Relaxed structures from a DFT study of the aqueous equilibrium [Ni(H2O)6]²⁺ + C2H4N4 ⇌ [Ni(C2H4N4)(H2O)5]²⁺ + H2O; ligand, in any protonation state: 3-amino-1,2,4-triazole

They can include metastable forms and fragments. Learned potentials proposed many of the starting structures.

A dissolved species (2 C, 14 H, 4 N, 1 Ni and 5 O atoms, charge +2, triplet), relaxed in B3LYP-D4 in a continuum of water:
26
pbc="F F F"
Ni -0.937 0.053 0.407
C 2.872 1.394 -0.175
N 3.004 0.337 -1.035
C 1.805 -0.311 -1.034
N 1.5 -1.381 -1.794
N 0.99 0.332 -0.202
N 1.673 1.409 0.331
H 3.67 2.103 0.036
H 0.632 -1.865 -1.568
H 2.258 -1.926 -2.193
O -1.672 1.056 -1.288
O -2.921 -0.083 1.072
O -0.302 -1.026 2.101
O -0.735 1.865 1.465
O -1.162 -1.803 -0.578
H 0.206 2.089 1.255
H -3.212 -0.984 1.29
H -1.227 -2.553 0.037
H -1.126 0.935 -2.082
H -0.86 -0.884 2.883
H 3.831 0.086 -1.575
H -1.268 2.585 1.092
H 0.599 -0.801 2.387
H -1.945 -1.866 -1.15
H -2.57 0.794 -1.55
H -3.102 0.444 1.867

A dissolved species (2 C, 14 H, 4 N, 1 Ni and 5 O atoms, charge +2, triplet), relaxed in B3LYP-D4 in a continuum of water:
26
pbc="F F F"
Ni -0.014 -0.678 -0.549
C -0.632 2.314 -0.596
N -0.22 1.237 0.143
C -0.049 1.73 1.382
N 0.314 1.034 2.481
N -0.357 3.041 1.353
N -0.73 3.423 0.095
H -0.858 2.251 -1.658
H 0.594 1.562 3.303
H 0.815 0.163 2.307
O 0.226 -2.617 -1.336
O 1.503 -1.118 0.857
O -1.519 -0.381 -1.991
O 1.388 -0.042 -1.977
O -1.477 -1.428 0.761
H -2.368 -0.784 -1.745
H -1.395 -2.381 0.93
H -0.599 -3.026 -1.646
H 1.955 0.691 -1.686
H 2.393 -0.87 0.557
H -0.329 3.706 2.123
H 1.997 -0.742 -2.262
H 1.565 -2.056 1.103
H -1.516 -1.015 1.64
H 0.62 -3.262 -0.726
H -1.303 -0.751 -2.862

A dissolved species (2 C, 14 H, 4 N, 1 Ni and 5 O atoms, charge +2, triplet), relaxed in B3LYP-D4 in a continuum of water:
26
pbc="F F F"
Ni 0.347 -0.784 0.14
C 0.5 1.657 -1.694
N -0.051 1.075 -0.628
C -1.083 1.909 -0.282
N -1.95 1.606 0.75
N -1.189 2.958 -1.081
N -0.178 2.768 -1.969
H 1.354 1.297 -2.262
H -1.467 1.341 1.611
H -2.648 2.33 0.916
O 0.442 -1.619 -1.788
O 0.772 -2.689 0.913
O -1.718 -1.187 0.187
O 0.244 -0.011 2.102
O 2.416 -0.458 0.03
H -0.009 3.435 -2.722
H 1.147 -2.278 -1.899
H -0.377 -2.076 -2.039
H 0.618 -2.785 1.867
H 0.271 -3.41 0.498
H -1.974 -1.819 0.878
H -2.186 -0.349 0.406
H 0.013 -0.663 2.785
H 1.074 0.393 2.404
H 2.704 0.431 0.295
H 2.929 -1.071 0.582

A dissolved species (2 C, 14 H, 4 N, 1 Ni and 5 O atoms, charge +2, triplet), relaxed in B3LYP-D4 in a continuum of water:
26
pbc="F F F"
Ni 0.042 1.065 -0.649
C -0.335 -2.002 -0.463
N -0.34 -2.948 0.515
C -0.11 -2.287 1.692
N -0.098 -2.882 2.909
N 0.03 -0.994 1.446
N -0.118 -0.834 0.084
H -0.487 -2.204 -1.52
H 0.29 -2.337 3.674
H 0.09 -3.881 2.946
O 0.299 3.05 -1.284
O 0.361 1.672 1.341
O -2.024 1.425 -0.441
O -0.348 0.46 -2.618
O 2.094 0.793 -1.025
H -0.484 -3.95 0.393
H 0.338 0.793 1.797
H 0.082 3.713 -0.607
H -0.234 3.293 -2.059
H 1.247 2.032 1.502
H -2.231 2.043 0.279
H -2.532 0.623 -0.237
H -1.081 0.936 -3.041
H 0.409 0.565 -3.218
H 2.595 1.625 -1.039
H 2.547 0.232 -0.374

A dissolved species (2 C, 14 H, 4 N, 1 Ni and 5 O atoms, charge +2, triplet), relaxed in B3LYP-D4 in a continuum of water:
26
pbc="F F F"
Ni 0.346 -0.783 0.142
C 0.5 1.661 -1.688
N -0.051 1.078 -0.623
C -1.081 1.913 -0.274
N -1.948 1.609 0.757
N -1.185 2.964 -1.07
N -0.175 2.774 -1.959
H 1.354 1.301 -2.257
H -1.465 1.341 1.618
H -2.644 2.333 0.926
O 0.442 -1.621 -1.785
O 0.771 -2.682 0.925
O -1.721 -1.183 0.188
O 0.241 -0.015 2.106
O 2.415 -0.454 0.027
H -0.005 3.443 -2.71
H 1.161 -2.264 -1.899
H -0.369 -2.098 -2.026
H 0.47 -2.826 1.837
H 0.395 -3.416 0.411
H -1.978 -1.817 0.877
H -2.188 -0.346 0.409
H 0.017 -0.67 2.788
H 1.068 0.396 2.407
H 2.701 0.433 0.301
H 2.93 -1.071 0.571

A dissolved species with 12 outer waters (2 C, 38 H, 4 N, 1 Ni and 17 O atoms, charge +2, triplet), relaxed in B3LYP-D4 in a continuum of water:
62
pbc="F F F"
Ni -0.729 -0.069 -0.666
C -1.465 2.898 -0.911
N -0.995 1.906 -0.096
C -0.65 2.551 1.028
N -0.182 1.97 2.175
N -0.916 3.857 0.877
N -1.439 4.091 -0.362
H -1.827 2.714 -1.92
H 0.284 2.604 2.822
H 0.339 1.106 1.988
O -0.406 -2.106 -1.256
O 0.868 -0.233 0.68
O -2.311 0.115 -2.03
O 0.547 0.564 -2.209
O -2.024 -0.916 0.807
H -3.065 -0.452 -1.758
H -1.595 -1.727 1.161
H -1.127 -2.484 -1.82
H 1.116 1.321 -1.91
H 1.719 0.188 0.411
H -0.773 4.621 1.564
H 1.168 -0.158 -2.447
H 1.14 -1.101 1.056
H -2.258 -0.354 1.594
H -0.413 -2.66 -0.438
H -2.042 -0.228 -2.919
O 3.438 0.697 0.289
H 3.545 0.744 1.268
H 3.72 -0.209 0.027
O -0.564 -3.244 1.21
H -0.838 -4.157 1.384
H 0.38 -3.17 1.482
O -0.538 5.935 2.737
H -0.991 5.787 3.582
H 0.391 6.075 2.98
O -2.629 0.671 2.91
H -2.638 0.21 3.762
H -1.788 1.182 2.899
O 2.18 2.533 -1.311
H 2.686 1.957 -0.691
H 1.702 3.158 -0.745
O -4.017 -1.748 -0.884
H -3.454 -1.524 -0.106
H -4.939 -1.676 -0.596
O 3.75 -1.967 -0.418
H 3.186 -1.99 -1.233
H 4.559 -2.455 -0.632
O -1.653 -1.103 -4.397
H -0.689 -1.154 -4.491
H -1.911 -1.95 -3.972
O 1.982 -1.816 -2.473
H 1.125 -2.118 -2.079
H 2.092 -2.311 -3.299
O -2.49 -3.125 -2.696
H -2.598 -4.087 -2.741
H -3.191 -2.79 -2.09
O 2.035 -2.555 1.633
H 2.734 -2.46 0.94
H 2.471 -2.382 2.481
O 3.462 0.723 3.044
H 2.545 0.893 3.312
H 3.98 1.408 3.496

A dissolved species with 12 outer waters (2 C, 38 H, 4 N, 1 Ni and 17 O atoms, charge +2, triplet), relaxed in B3LYP-D4 in a continuum of water:
62
pbc="F F F"
Ni 0.352 -0.587 0.42
C 4.274 0.592 0.205
N 4.366 -0.275 -0.846
C 3.126 -0.811 -0.99
N 2.756 -1.685 -1.971
N 2.323 -0.285 -0.077
N 3.058 0.601 0.681
H 5.11 1.181 0.577
H 1.923 -2.231 -1.736
H 3.51 -2.224 -2.391
O -0.232 0.809 -1.059
O -1.68 -0.699 0.968
O 0.963 -2.076 1.811
O 0.681 0.846 1.963
O 0.074 -2.206 -0.917
H 1.64 1.031 1.821
H -1.886 -1.387 1.645
H -0.353 -2.943 -0.431
H 0.259 0.617 -1.902
H 0.687 -1.815 2.717
H 5.21 -0.492 -1.417
H 0.222 1.725 1.901
H 0.475 -2.908 1.623
H -0.477 -2.032 -1.72
H -1.176 0.629 -1.287
H -2.04 0.146 1.342
O -1.337 -1.552 -3.173
H -2.038 -1.006 -2.747
H -1.792 -2.211 -3.718
O 0.896 0.095 -3.432
H 1.633 -0.488 -3.159
H 0.141 -0.52 -3.559
O -2.843 -0.053 -1.479
H -3.418 0.715 -1.251
H -2.657 -0.491 -0.621
O -0.272 3.595 -0.814
H -1.151 3.848 -1.187
H -0.209 2.624 -0.961
O -2.791 1.635 1.823
H -2.053 2.291 1.914
H -3.245 1.62 2.679
O -0.607 3.207 1.787
H -0.368 3.955 2.355
H -0.471 3.495 0.838
O -2.793 4.193 -1.782
H -3.118 5.052 -1.473
H -3.344 3.524 -1.308
O -0.853 -4.005 1.001
H -0.805 -4.967 1.108
H -1.436 -3.672 1.717
O -2.069 -2.494 2.994
H -2.925 -2.495 3.448
H -1.454 -1.98 3.563
O -0.088 -0.828 4.04
H 0.167 -0.063 3.475
H 0.364 -0.707 4.888
O -4.138 2.168 -0.492
H -3.754 2.029 0.41
H -5.098 2.218 -0.372
O 6.573 -0.931 -2.425
H 7.397 -1.069 -1.931
H 6.794 -0.253 -3.084
